Relaxed structures: amorphous As50Sb12P8Te30

A learned potential made each cell by melting and quenching, and DFT then relaxed it at 0 K.

A cell of the glass, with its volume free (50 As, 8 P, 12 Sb and 30 Te atoms), relaxed in r2SCAN+rVV10:
100
Lattice="14.2805 0 0 0 14.2805 0 0 0 14.2805" pbc="T T T"
As 5.489 10.062 0.061
As 4.644 12.395 0.103
As 12.358 1.596 0.456
Te 12.726 9.497 0.487
As 9.849 4.59 0.574
Te 0.272 5.114 0.89
As 8.784 8.26 0.858
Te 7.971 12.282 1.131
Te 2.479 1.711 1.347
As 1.32 8.608 1.397
Te 10.219 1.173 1.992
Sb 6.28 4.219 2.141
Sb 3.37 4.965 2.059
As 1.311 11.082 2.093
As 12.616 6.501 2.18
Sb 14.118 2.702 2.329
Te 3.764 7.83 2.272
As 3.666 11.882 2.335
P 11.787 9.9 2.678
Te 5.792 0.563 2.816
As 11.055 12.157 2.906
As 10.015 8.408 3.018
As 13.216 13.421 3.196
As 3.265 14.222 3.193
Te 6.832 6.717 3.33
As 0.228 7.523 3.439
Te 11.991 4.627 3.953
Te 8.336 10.274 4.06
As 11.833 1.036 4.152
As 13.362 9.482 4.408
As 4.782 10.061 4.692
Te 3.038 5.15 4.877
Te 8.269 2.812 4.971
As 6.739 0.592 5.339
As 8.491 6.129 5.317
P 11.231 12.201 5.27
As 1.238 3.318 5.416
Te 2.262 10.303 5.383
As 13.624 12.44 5.453
P 5.838 12.017 5.557
P 10.32 14.153 5.629
As 13.747 5.054 5.891
Te 11.533 8.403 6.041
As 13.675 0.478 6.345
As 9.848 10.467 6.286
Sb 3.381 13.416 6.403
Te 4.652 1.721 6.466
As 6.994 4.553 6.46
Te 5.185 8.166 6.555
As 7.81 8.127 6.654
As 12.346 3.538 7.292
As 11.595 0.417 7.623
As 6.327 11.326 7.675
As 10.638 5.307 7.872
Te 1.913 2.992 7.966
As 8.219 12.922 8.064
Te 0.071 9.932 8.31
Sb 1.253 0.222 8.378
Te 2.383 6.541 8.375
As 8.381 4.47 8.527
Sb 2.956 9.328 8.573
As 11.602 12.409 8.667
Te 7.796 1.102 8.91
Te 4.176 12.469 8.949
Te 8.045 7.063 9.06
P 13.356 4.122 9.342
Sb 13.008 7.583 9.601
As 13.901 12.168 9.626
As 8.676 11.693 10.146
As 11.352 5.12 10.246
As 13.167 1.971 10.345
Te 5.369 3.761 10.509
As 10.358 13.47 10.556
Te 11.081 9.272 10.723
Sb 5.494 0.905 10.79
Sb 1.706 5.174 10.821
As 4.5 9.318 10.905
As 5.066 6.928 11.117
Sb 10.706 2.632 11.314
Te 2.423 0.623 11.41
As 6.819 12.413 11.598
Sb 13.295 10.751 11.877
As 8.724 6.393 12.03
Te 0.108 7.189 11.983
Te 0.478 2.342 12.422
As 7.019 10.084 12.389
Te 11.824 12.992 12.654
As 3.419 6.053 12.766
P 3.016 11.79 12.803
P 4.625 4.045 12.891
As 8.296 4.087 12.954
As 6.61 7.23 13.068
As 3.332 9.476 13.076
As 8.175 13.773 13.239
Te 6.288 1.275 13.578
As 11.804 3.717 13.567
Sb 9.381 10.451 13.719
P 6.352 5.011 13.897
As 10.4 6.854 13.858
Te 0.982 12.407 14.066

A cell of the glass, with its volume free (50 As, 8 P, 12 Sb and 30 Te atoms), relaxed in r2SCAN+rVV10:
100
Lattice="14.2107 0 0 0 14.2107 0 0 0 14.2107" pbc="T T T"
Sb 7.62 9.131 0.094
As 11.149 9.81 0.483
As 4.09 6.804 0.647
As 6.552 1.847 0.678
As 4.306 3.114 0.829
Te 3.776 13.921 0.825
As 9.077 1.936 1.032
Te 5.504 10.777 1.223
Te 10.734 5.866 1.326
As 7.356 5.416 1.426
Sb 0.642 3.997 1.651
As 13.068 10.581 1.823
Te 9.289 11.369 1.758
Te 12.392 0.31 2.085
P 1.048 7.921 2.133
As 5.008 5.068 2.162
As 2.111 10.038 2.224
As 5.889 0.055 2.452
As 7.535 7.455 2.847
As 9.988 7.833 2.928
Sb 1.663 13.44 2.85
As 13.117 8.389 2.997
Sb 4.333 8.886 3.138
Te 12.526 4.174 3.315
Sb 11.524 12.132 3.499
Te 8.258 4.017 3.582
Te 1.571 2.043 3.741
Te 2.094 6.531 3.983
As 4.038 12.769 4.03
Te 9.066 0.084 4.208
As 5.15 1.735 4.244
Sb 13.008 1.547 4.587
As 7.012 5.983 4.856
As 10.688 6.68 5.055
P 13.593 9.111 5.167
Te 14.035 12.899 5.259
As 7.321 1.975 5.549
As 10.068 10.27 5.511
Te 4.412 10.468 5.484
P 4.639 14.199 5.759
As 7.9 12.76 6.032
Sb 0.193 6.845 6.061
As 7.883 9.095 6.115
As 11.644 8.575 6.396
As 8.692 6.79 6.467
P 2.637 0.356 6.614
Te 3.649 4.098 6.603
Sb 4.357 7.568 6.612
Te 10.006 3.188 6.681
Sb 1.326 10.86 6.81
As 11.172 13.786 7.09
Te 14.073 3.648 7.391
Te 6.278 3.947 7.36
As 9.727 11.827 7.437
As 7.362 0.375 7.595
As 11.678 4.752 7.954
Te 1.953 8.121 8.011
As 2.564 2.158 8.127
As 9.669 1.135 8.351
As 5.893 11.155 8.387
Te 2.737 12.84 8.431
As 13.293 13.486 8.456
As 7.733 9.445 8.573
Te 13.42 10.912 8.763
Sb 5.784 7.589 9.122
As 13.8 2.541 9.816
Te 2.77 5.332 9.849
Te 10.981 8.268 9.835
As 4.303 9.777 9.751
Te 4.347 1.744 9.957
As 11.507 3.565 10.107
As 13.187 6.84 10.073
Te 8.418 5.231 10.377
As 6.009 12.519 10.492
As 7.71 1.706 11.102
Te 13.593 14.179 11.167
As 8.291 12.055 11.364
As 0.987 3.824 11.498
As 2.82 7.097 11.724
P 5.318 10.578 11.722
As 10.049 1.194 11.829
As 12.256 5.276 11.777
Te 0.409 8.326 11.813
P 7.419 9.862 11.792
As 2.747 2.147 12.08
Sb 10.054 6.818 12.08
As 7.715 3.777 12.432
Te 11.91 10.998 12.452
Te 1.995 11.997 12.477
As 6.132 0.656 12.748
P 4.107 3.992 12.874
Te 6.054 7.052 13.105
As 10.009 3.232 13.327
As 13.748 12.618 13.364
P 2.607 5.524 13.528
As 7.537 13.001 13.544
Te 13.96 2.366 13.794
Sb 3.198 9.858 13.917
As 9.689 14.123 13.936
Te 12.901 7.22 14.066

A cell of the glass, with its volume free (50 As, 8 P, 12 Sb and 30 Te atoms), relaxed in r2SCAN+rVV10:
100
Lattice="14.2221 0 0 0 14.2221 0 0 0 14.2221" pbc="T T T"
As 3.163 11.891 0.006
As 13.086 6.129 0.128
Te 5.629 10.939 0.072
As 0.747 4.464 0.191
As 1.036 8.986 0.464
As 14.094 0.968 0.553
As 13.356 10.541 0.554
Sb 6.242 2.543 0.742
As 9.869 10.917 0.719
P 11.44 9.172 0.798
As 11.777 0.116 0.976
P 8.58 1.633 1.512
P 2.013 5.855 1.714
Sb 9.223 7.085 1.701
P 14.146 2.961 1.803
As 2.307 10.521 1.943
As 0.159 7.283 2.037
As 7.935 13.61 1.991
As 11.938 3.624 2.129
As 8.37 9.626 2.305
Te 4.277 8.858 2.374
Te 6.888 5.777 2.59
Te 0.678 13.803 2.621
As 10.887 12.201 2.682
As 5.771 0.391 2.766
As 11.174 1.415 2.954
P 11.886 9.117 3.004
As 13.177 11.248 2.972
Sb 3.446 2.749 3.393
As 4.116 12.873 3.512
As 1.613 4.759 3.739
As 10.057 10.199 4.027
Te 10.682 6.458 4.142
As 5.256 10.724 4.156
P 7.106 1.588 4.328
Sb 9.111 4.02 4.533
As 1.95 8.401 4.497
Sb 8.887 13.953 4.602
Sb 13.134 1.021 4.797
Te 6.678 7.621 4.788
As 3.126 6.27 4.977
As 2.081 1.44 5.327
As 4.816 3.7 5.538
Te 1.68 11.812 5.699
As 3.476 9.898 5.828
As 3.618 13.693 5.836
Te 12.073 12.74 5.894
As 9.107 8.156 6.025
P 5.876 1.65 6.116
Te 7.173 12.177 6.088
Te 11.251 3.084 6.305
As 7.53 4.844 6.599
Te 13.795 5.772 6.634
Te 0.184 8.491 6.596
As 2.984 3.078 7.134
As 2.156 5.487 7.131
Te 6.933 9.412 7.363
P 7.299 2.638 7.51
Te 11.455 9.563 7.647
Sb 9.598 6.095 7.788
Te 9.336 1.042 7.987
Te 0.25 0.71 8.11
Te 5.08 7.188 8.118
Sb 13.478 12.185 8.299
Te 7.54 13.275 8.888
Te 3.94 10.893 8.956
As 9.849 10.789 9.346
Te 4.388 0.81 9.436
As 5.821 3.039 9.353
As 11.21 12.86 9.699
As 8.513 7.552 9.806
As 3.515 8.46 9.909
Sb 12.196 3.525 10.031
As 9.58 4.164 10.02
Te 12.132 6.683 10.121
Te 1.317 4.036 10.251
As 6.44 6.263 10.25
Sb 1.607 1.238 10.598
As 2.719 12.179 10.875
As 0.583 10.843 11.146
Sb 7.837 2.502 11.264
As 9.837 6.166 11.45
As 10.748 9.899 11.49
Te 12.698 1.088 11.582
Sb 3.856 4.238 11.615
As 5.31 8.066 11.614
As 6.668 11.121 11.835
Te 8.026 13.339 11.993
As 11.243 12.238 12.135
Te 13.909 7.384 12.203
As 2.664 10.263 12.397
As 12.743 3.498 12.667
Te 8.443 9.301 12.682
Te 5.464 0.751 12.889
As 13.669 12.202 12.867
Te 7.155 4.56 13.048
Te 3.723 6.637 13.134
Te 3.091 2.342 13.522
As 9.983 1.336 13.846
As 10.746 3.653 14.114

A cell of the glass, with its volume free (50 As, 8 P, 12 Sb and 30 Te atoms), relaxed in r2SCAN+rVV10:
100
Lattice="14.2688 0 0 0 14.2688 0 0 0 14.2688" pbc="T T T"
Te 6.668 7.358 0.024
Te 11.047 8.421 0.011
As 3.997 1.884 0.438
As 0.883 6.816 0.488
Te 6.439 0.79 0.608
As 3.02 8.094 0.864
Te 0.692 2.995 1.036
Te 4.122 4.486 1.214
As 13.176 13.548 1.299
As 8.16 5.792 1.603
As 1.684 10.031 1.632
Te 5.533 10.146 1.752
Sb 11.996 4.419 1.956
Sb 9.307 2.895 2.186
As 14.132 8.408 2.169
Sb 9.48 9.637 2.217
As 1.168 13.771 2.316
Te 9.611 0.129 2.819
As 6.055 5.207 2.946
As 12.148 0.718 3.012
As 0.694 1.692 3.354
As 8.974 7.249 3.425
Te 3.472 7.631 3.434
Te 11.892 10.457 3.409
As 11.292 6.432 3.73
Te 4.292 11.494 3.845
Te 6.98 2.971 3.853
Te 3.167 1.941 4.031
As 0.729 5.352 4.037
As 6.451 12.928 4.009
As 0.304 12.285 4.128
As 0.971 7.777 4.288
Te 8.121 11.045 4.951
As 12.989 13.951 5.14
P 12.441 3.468 5.153
As 10.424 4.62 5.196
Sb 2.933 4.541 5.385
Sb 6.421 8.824 5.513
As 11.13 12.385 5.544
P 13.761 5.029 5.991
As 6.684 0.006 6.104
Te 2.041 12.254 6.135
As 9.604 1.831 6.435
Sb 5.124 2.197 6.473
As 8.637 7.602 6.579
As 11.317 9.004 6.743
Te 6.909 5.605 6.764
As 12.003 2 6.939
As 1.02 3.542 7.026
As 12.544 11.099 7.129
Te 9.645 13.781 7.579
Te 2.679 7.076 7.717
As 5.21 9.7 7.749
Te 0.735 14.128 7.668
Te 10.692 5.501 7.76
As 5.495 13.258 7.991
As 12.762 7.614 8.29
As 6.995 11.317 8.33
Te 3.27 1.455 8.514
Sb 8.475 3.616 8.49
As 9.468 9.07 8.507
As 12.289 3.634 8.833
As 1.895 4.874 8.938
As 5.895 2.479 9.046
P 6.999 0.417 9.199
P 6.399 8.285 9.234
As 11.308 11.607 9.198
Sb 5.078 6.099 9.284
As 14.254 9.407 9.334
Sb 12.65 13.851 9.826
As 11.055 7.879 10.102
As 14.205 5.841 10.178
Te 2.024 11.883 10.39
Te 10.555 2.695 10.512
P 5.988 11.322 10.469
Te 7.811 5.65 10.775
As 12.328 9.984 10.785
As 1.264 7.883 10.883
P 5.875 9.226 11.159
As 1.66 2.111 11.327
P 7.736 12.401 11.273
P 6.777 0.13 11.365
As 4.395 14.091 11.498
As 14.183 12.753 11.681
Te 3.731 6.248 11.882
As 4.064 2.222 12.234
Te 0.065 4.042 12.173
Te 10.948 14.174 12.17
Sb 8.214 8.801 12.275
As 2.919 10.545 12.507
Sb 5.941 4.806 12.821
As 1.001 0.329 12.954
As 14.192 8.282 12.976
As 0.732 10.574 13.707
Sb 7.835 11.457 13.666
Te 10.673 11.793 13.716
Te 4.398 12.505 13.671
Te 8.427 2.389 13.79
Te 10.993 5.638 13.908
As 13.252 1.261 14.011

A cell of the glass, with its volume free (50 As, 8 P, 12 Sb and 30 Te atoms), relaxed in r2SCAN+rVV10:
100
Lattice="14.3427 0 0 0 14.3427 0 0 0 14.3427" pbc="T T T"
P 0.571 8.716 0.283
P 2.569 9.699 0.279
As 0.839 1.204 0.475
As 13.507 10.625 0.56
As 10.482 12.689 0.73
As 4.103 1.162 0.844
As 13.879 4.46 0.88
As 8.346 11.405 1.114
As 1.034 12.164 1.213
Te 6.71 0.779 1.407
Te 6.717 7.692 1.576
Te 9.805 4.698 2.111
As 2.432 6.648 2.09
As 14.06 14.093 2.137
P 0.408 7.867 2.319
Te 10.505 8.93 2.35
As 3.491 8.988 2.344
Te 9.878 0.132 2.593
Te 4.763 3.983 2.571
Te 4.473 11.793 2.612
As 3.547 14.242 2.933
As 1.448 2.683 3.221
Sb 11.685 6.492 3.238
As 8.628 12.179 3.48
As 1.393 9.565 3.623
Sb 6.76 5.659 3.712
As 1.317 0.329 3.95
Te 12.231 10.246 4.068
P 2.788 6.225 4.356
Te 13.542 2.949 4.577
Te 7.406 9.566 4.589
As 4.854 7.391 4.672
As 3.366 3.406 4.76
Sb 6.238 12.044 4.934
Te 4.658 1.008 5.009
As 14.059 6.524 5.289
As 1.719 7.962 5.56
Sb 12.453 13.63 5.561
Te 10.401 6.188 5.746
Sb 10.354 11.617 5.814
Te 9.259 2.47 6.061
As 7.745 0.342 6.322
As 0.563 4.424 6.323
Te 3.642 10.707 6.672
Te 14.204 11.714 6.65
Te 6.93 4.573 6.781
As 12.488 6.98 7.203
Sb 2.311 13.155 7.187
Te 5.223 6.809 7.295
Sb 8.76 8.695 7.659
As 2.892 5.481 7.814
P 7.085 12.069 7.826
P 8.901 13.321 7.901
Te 12.386 0.502 8.148
Te 11.137 10.195 8.174
Te 13.147 4.643 8.268
As 6.516 1.167 8.363
As 4.142 3.397 8.363
P 5.417 13.427 8.443
Te 1.79 2.192 8.784
Sb 10.264 2.31 8.76
As 6.95 10.122 9.129
Sb 3.842 9.482 9.237
Te 1.15 8.461 9.482
As 8.494 0.485 9.689
Te 9.696 6.798 9.678
As 1.589 12.713 9.741
As 2.073 6.076 10.066
Te 7.346 4.267 10.299
Sb 12.036 12.47 10.624
As 5.425 12.809 10.71
As 4.77 3.866 10.772
As 4.436 6.33 10.839
As 2.034 0.537 10.876
As 3.335 11.499 10.911
Te 11.461 8.46 11.119
As 11.909 4.201 11.239
Sb 7.377 8.737 11.489
As 9.431 12.116 11.472
As 4.395 0.488 11.675
Te 11.745 0.672 11.839
As 13.692 2.567 11.912
As 13.335 6.123 12.012
As 8.202 2.819 12.344
Te 13.642 10.693 12.269
P 3.6 8.694 12.945
Sb 9.652 9.84 12.926
As 10.428 3.632 13.156
Te 1.14 4.851 13.17
Te 5.654 10.123 13.246
As 4.25 6.441 13.327
As 9.257 13.844 13.262
As 1.235 13.5 13.45
As 6.725 6.489 13.583
As 3.733 13.494 13.714
As 10.102 5.864 14.098
As 7.026 13.094 14.134
As 12.982 2.284 14.281
Te 6.783 3.893 14.264
As 12.513 6.381 14.33

A cell of the glass, with its volume free (50 As, 8 P, 12 Sb and 30 Te atoms), relaxed in r2SCAN+rVV10:
100
Lattice="14.3666 0 0 0 14.3666 0 0 0 14.3666" pbc="T T T"
As 10.601 12.507 0.084
As 8.178 7.09 0.229
As 9.983 8.813 0.169
Sb 0.597 11.207 0.234
As 4.443 8.012 0.333
As 5.567 2.593 0.527
Sb 2.047 1.126 0.612
As 8.766 10.946 0.737
As 8.038 2.693 0.801
Te 3.081 12.456 0.826
As 8.099 0.171 0.924
Te 11.512 5.151 1.119
As 13.814 0.613 1.157
As 5.643 0.28 1.433
As 3.228 5.082 1.382
As 13.733 7.735 1.394
As 6.598 8.517 1.486
As 11.121 2.659 2.127
As 14.107 12.817 2.247
Te 1.037 9.47 2.397
Te 11.548 12.549 2.539
As 4.776 3.642 2.641
As 3.742 7.209 2.611
Te 5.002 11.347 2.597
P 6.079 6.853 3.105
Te 11.078 9.188 3.163
Te 2.849 1.965 3.258
Te 14.312 6.019 3.329
Sb 10.097 6.454 3.325
Te 13.338 2.003 3.381
Sb 8.613 0.017 3.649
As 6.051 0.857 3.8
Te 9.21 3.361 3.861
Te 7.554 11.812 4.587
As 5.186 13.012 4.626
As 12.264 6.49 4.942
Te 1.326 13.227 4.938
P 5.951 8.091 4.962
Sb 12.438 10.321 5.463
Te 2.414 9.081 5.655
As 12.476 4.183 5.822
As 6.321 4.657 5.988
As 4.636 6.444 5.993
Te 8.171 7.637 6.155
Sb 13.098 13.573 6.151
As 10.07 3.928 6.325
Te 4.567 2.772 6.587
As 2.339 0.521 6.75
Te 14.181 8.519 6.883
As 4.739 11.194 6.931
Te 10.209 1.365 7.035
Te 1.248 5.514 7.039
As 10.662 10.009 7.438
As 2.255 11.087 7.356
Te 0.001 1.451 7.473
Te 9.526 12.394 7.701
As 5.193 13.411 8.003
As 13.313 4.804 8.115
As 4.844 7.298 8.383
As 13.84 12.448 8.491
Sb 2.76 3.614 8.599
Sb 6.984 4.488 8.612
P 2.926 13.585 8.643
As 7.268 7.18 8.658
Te 12.231 7.08 8.761
P 4.823 9.704 8.76
As 12.35 10.544 9.173
Sb 11.151 2.133 9.584
Te 9.815 4.678 9.617
As 2.791 10.295 9.713
P 12.4 13.859 9.726
As 1.911 7.975 9.773
As 6.763 10.229 9.821
Te 6.821 1.352 10.069
As 6.482 12.872 10.062
As 2.365 0.902 10.183
As 10.771 12.207 10.156
As 4.593 4.547 10.402
As 0.061 8.712 11.275
As 13.682 2.381 11.506
Sb 4.574 1.837 11.576
P 3.339 7.876 11.674
As 13.322 14.28 11.906
Te 9.713 1.118 12.041
Te 13.763 6.251 11.955
Te 1.456 13.419 11.955
Te 7.469 7.325 12.08
As 10.039 9.232 12.082
As 6.106 9.818 12.136
Te 4.976 12.76 12.167
As 3.187 5.606 12.258
Sb 8.301 11.308 12.493
Sb 10.413 4.91 12.638
As 8.242 3.197 12.731
Te 12.073 10.913 12.841
P 1.721 8.751 12.99
As 11.786 2.601 13.116
Te 0.855 3.333 13.453
As 1 6.76 14.039
P 4.768 5.726 14.053
